Relaxed point defects in VTi2N3 (Pnma)

Each is one defect in a periodic cell, named by the atoms that it adds and removes. Nearby atoms may have rearranged, and its site needn't be the most stable one. Unless it was free, the lattice is the bulk crystal's, which may come from another functional.

One interstitial H atom (HN24Ti16V8, net moment 0.3 μB), relaxed in r2SCAN with the lattice free:
49
Lattice="-5.9894 -0.0005 -0.0053 -0.0012 -8.4626 -0.0426 0.0063 -12.6495 8.8766" pbc="T T T"
N -5.225 -9.5 0.7
N -2.262 -9.525 0.705
V -5.194 -7.379 0.694
Ti -2.227 -7.412 0.691
N -5.223 -5.272 0.711
N -2.261 -5.297 0.72
Ti -2.214 -3.174 0.707
V -5.197 -3.149 0.715
Ti -0.741 -9.488 2.14
Ti -0.736 -5.314 2.145
N -3.713 -11.644 2.201
Ti -3.737 -9.525 2.241
N -3.713 -7.41 2.205
N -0.718 -7.401 2.188
N -0.726 -3.172 2.154
Ti -3.729 -5.286 2.252
Ti -5.379 -11.676 3.58
V -2.095 -11.681 3.616
N -5.236 -9.513 3.68
N -2.226 -9.539 3.687
Ti -5.222 -7.378 3.694
V -2.214 -7.431 3.694
N -5.248 -5.281 3.678
N -2.222 -5.305 3.688
H -3.689 -11.01 4.334
N -0.724 -15.85 5.146
N -3.739 -15.792 5.135
V -3.755 -13.739 5.142
Ti -0.75 -13.732 5.129
Ti -0.738 -9.497 5.148
N -3.728 -11.613 5.181
N -0.719 -11.623 5.169
V -3.726 -9.337 5.219
N -5.243 -17.949 6.621
N -2.242 -17.94 6.617
Ti -2.229 -15.818 6.582
N -5.251 -13.721 6.644
N -2.253 -13.708 6.631
Ti -5.233 -15.823 6.67
Ti -5.269 -11.615 6.713
Ti -2.172 -11.603 6.654
N -0.73 -20.076 8.117
Ti -3.752 -17.952 8.115
V -0.759 -17.961 8.105
N -3.714 -15.822 8.104
N -0.739 -15.844 8.114
Ti -3.752 -13.702 8.141
V -0.761 -13.733 8.133
N -3.713 -11.592 8.12
